Relaxed structures: P4/nmm ThOS(001) on I-4 ZnIn2Se4(001)

4 cells of ThOS(001) on 2 of ZnIn2Se4(001), with [110] along [010]; the film is strained by +1.7% and +1.7% in the plane and −1.5% along its normal. The learned potential PET-MAD placed the film on the substrate, for up to three pairs of terminations. DFT then relaxed up to 6 Å on each side of the interface, with the rest of the substrate held and the rest of the film rigid, and the same atoms of each slab alone.

The interface (16 In, 32 O, 32 S, 32 Se, 32 Th and 8 Zn atoms), relaxed in r2SCAN+rVV10:
152
Lattice="0 5.7044 0 -11.4088 0 0 0 0 60.48" pbc="T T F"
Se -6.979 1.73 6.573
Se -10.137 3.967 6.565
Se -4.58 3.88 6.749
Se -1.123 1.814 6.755
In -2.841 5.69 6.871
Zn -8.557 2.855 8.027
In -6.036 0.055 8.158
In -11.07 5.643 8.161
Zn -2.853 2.849 8.33
Se -4.12 1.234 9.669
Se -9.683 1.389 9.747
Se -7.427 4.317 9.746
Se -1.585 4.466 9.666
In -5.704 2.852 11.027
In 0 2.852 11.027
Se -7.207 1.229 12.396
Se -1.502 1.229 12.396
Se -9.907 4.476 12.396
Se -4.202 4.476 12.396
Zn -5.704 0 13.914
Zn 0 0 13.914
In -8.557 2.852 13.914
In -2.852 2.852 13.914
Se -10.18 1.502 15.432
Se -4.476 1.502 15.432
Se -6.933 4.202 15.432
Se -1.229 4.202 15.432
In -8.557 0 16.801
In -2.852 0 16.801
Se -7.054 1.624 18.17
Se -1.35 1.624 18.17
Se -10.059 4.081 18.17
Se -4.354 4.081 18.17
In -5.704 0 19.688
In 0 0 19.688
Zn -8.557 2.852 19.688
Zn -2.852 2.852 19.688
Se -9.785 1.35 21.206
Se -4.081 1.35 21.206
Se -7.328 4.354 21.206
Se -1.624 4.354 21.206
In -5.704 2.852 22.575
In 0 2.852 22.575
Se -7.161 1.139 23.909
Se -1.578 1.286 23.934
Se -4.123 4.414 23.935
Se -9.949 4.563 23.907
In -8.556 2.85 25.236
Zn -5.5 0.016 25.447
Zn -0.201 5.684 25.447
In -2.849 2.85 25.66
Se -10.319 1.693 26.822
Se -6.791 4.006 26.821
Se -4.453 1.44 27.046
Se -1.242 4.256 27.047
In -8.555 5.702 27.383
S -7.247 1.32 29.174
S -9.86 4.378 29.174
S -1.418 1.431 29.256
S -4.28 4.268 29.256
Th -4.226 1.407 30.195
Th -1.472 4.291 30.196
Th -10.019 1.432 30.378
Th -7.088 4.266 30.378
O -5.713 0 31.607
O -8.553 2.849 31.611
O -5.725 2.798 31.581
O -2.849 2.849 31.606
O -11.382 2.9 31.582
O -11.393 5.698 31.607
O -2.849 5.701 31.605
O -8.553 5.701 31.662
Th -1.444 1.43 32.891
Th -4.254 4.267 32.891
Th -7.114 1.412 32.952
Th -9.993 4.285 32.952
S -9.979 1.423 33.987
S -4.275 1.423 33.987
S -7.127 4.275 33.987
S -1.423 4.275 33.987
S -7.127 1.422 35.847
S -1.422 1.422 35.847
S -9.979 4.274 35.847
S -4.274 4.274 35.847
Th -9.979 1.421 36.918
Th -4.275 1.421 36.918
Th -7.127 4.273 36.918
Th -1.422 4.273 36.918
O -11.405 2.849 38.242
O -8.554 2.849 38.241
O -5.701 2.849 38.242
O -2.85 2.849 38.241
O -11.406 5.701 38.241
O -8.553 5.701 38.242
O -5.702 5.701 38.241
O -2.849 5.701 38.242
Th -7.126 1.424 39.563
Th -1.422 1.424 39.563
Th -9.978 4.276 39.563
Th -4.274 4.276 39.563
S -9.979 1.423 40.635
S -4.275 1.423 40.635
S -7.127 4.275 40.635
S -1.423 4.275 40.635
S -7.127 1.422 42.496
S -1.422 1.422 42.496
S -9.979 4.274 42.496
S -4.274 4.274 42.496
Th -9.979 1.421 43.567
Th -4.275 1.421 43.567
Th -7.127 4.273 43.567
Th -1.422 4.273 43.567
O -11.405 2.849 44.89
O -8.554 2.849 44.89
O -5.701 2.849 44.89
O -2.85 2.849 44.89
O -11.406 5.701 44.89
O -8.553 5.701 44.89
O -5.702 5.701 44.89
O -2.849 5.701 44.89
Th -7.126 1.424 46.212
Th -1.422 1.424 46.212
Th -9.978 4.276 46.212
Th -4.274 4.276 46.212
S -9.979 1.423 47.284
S -4.275 1.423 47.284
S -7.127 4.275 47.284
S -1.423 4.275 47.284
S -7.127 1.422 49.145
S -1.422 1.422 49.145
S -9.979 4.274 49.145
S -4.274 4.274 49.145
Th -9.98 1.421 50.213
Th -4.275 1.421 50.213
Th -7.128 4.273 50.213
Th -1.423 4.273 50.213
O -11.405 2.848 51.523
O -8.551 2.848 51.522
O -5.701 2.848 51.523
O -2.847 2.848 51.522
O -11.404 5.7 51.522
O -8.553 5.7 51.523
O -5.699 5.7 51.522
O -2.848 5.7 51.523
Th -7.128 1.419 52.816
Th -1.423 1.419 52.816
Th -9.98 4.271 52.816
Th -4.276 4.271 52.816
S -9.984 1.425 53.926
S -4.279 1.425 53.926
S -7.132 4.278 53.926
S -1.427 4.278 53.926

The strained slab of P4/nmm ThOS(001) alone (32 O, 32 S and 32 Th atoms), relaxed in r2SCAN+rVV10:
96
Lattice="0 5.7044 0 -11.4088 0 0 0 0 38.4" pbc="T T F"
S -7.128 1.424 6.801
S -1.424 1.424 6.801
S -9.98 4.276 6.801
S -4.276 4.276 6.801
Th -9.979 1.421 7.928
Th -4.274 1.421 7.928
Th -7.127 4.274 7.928
Th -1.422 4.273 7.928
O -11.405 2.849 9.247
O -8.553 2.849 9.247
O -5.701 2.849 9.247
O -2.849 2.849 9.247
O -11.405 5.701 9.247
O -8.553 5.701 9.248
O -5.701 5.701 9.247
O -2.849 5.701 9.247
Th -7.127 1.422 10.558
Th -1.423 1.422 10.558
Th -9.979 4.274 10.558
Th -4.275 4.274 10.558
S -9.979 1.423 11.623
S -4.275 1.423 11.623
S -7.127 4.275 11.623
S -1.423 4.275 11.623
S -7.127 1.422 13.483
S -1.422 1.422 13.483
S -9.979 4.274 13.483
S -4.274 4.274 13.483
Th -9.979 1.421 14.554
Th -4.274 1.421 14.554
Th -7.127 4.273 14.554
Th -1.422 4.273 14.554
O -11.405 2.849 15.877
O -8.554 2.849 15.877
O -5.701 2.849 15.877
O -2.85 2.849 15.877
O -11.406 5.701 15.877
O -8.553 5.701 15.877
O -5.702 5.701 15.877
O -2.849 5.701 15.877
Th -7.126 1.424 17.199
Th -1.421 1.424 17.199
Th -9.978 4.276 17.199
Th -4.274 4.276 17.199
S -9.979 1.423 18.271
S -4.275 1.423 18.271
S -7.127 4.275 18.271
S -1.423 4.275 18.271
S -7.127 1.422 20.132
S -1.422 1.422 20.132
S -9.979 4.274 20.132
S -4.274 4.274 20.132
Th -9.979 1.421 21.203
Th -4.274 1.421 21.203
Th -7.127 4.273 21.203
Th -1.422 4.273 21.203
O -11.405 2.849 22.526
O -8.554 2.849 22.526
O -5.701 2.849 22.526
O -2.85 2.849 22.526
O -11.406 5.701 22.526
O -8.553 5.701 22.526
O -5.702 5.701 22.526
O -2.849 5.701 22.526
Th -7.126 1.424 23.848
Th -1.421 1.424 23.848
Th -9.978 4.276 23.848
Th -4.274 4.276 23.848
S -9.979 1.423 24.92
S -4.275 1.423 24.92
S -7.127 4.275 24.92
S -1.423 4.275 24.92
S -7.127 1.422 26.78
S -1.422 1.422 26.78
S -9.979 4.274 26.78
S -4.274 4.274 26.78
Th -9.98 1.421 27.849
Th -4.275 1.421 27.849
Th -7.127 4.273 27.849
Th -1.423 4.273 27.849
O -11.405 2.848 29.159
O -8.551 2.848 29.158
O -5.7 2.848 29.159
O -2.847 2.848 29.158
O -11.404 5.7 29.158
O -8.553 5.7 29.159
O -5.699 5.7 29.158
O -2.848 5.7 29.159
Th -7.128 1.418 30.452
Th -1.423 1.418 30.452
Th -9.98 4.271 30.452
Th -4.276 4.271 30.452
S -9.984 1.425 31.561
S -4.279 1.425 31.561
S -7.132 4.277 31.561
S -1.427 4.277 31.561
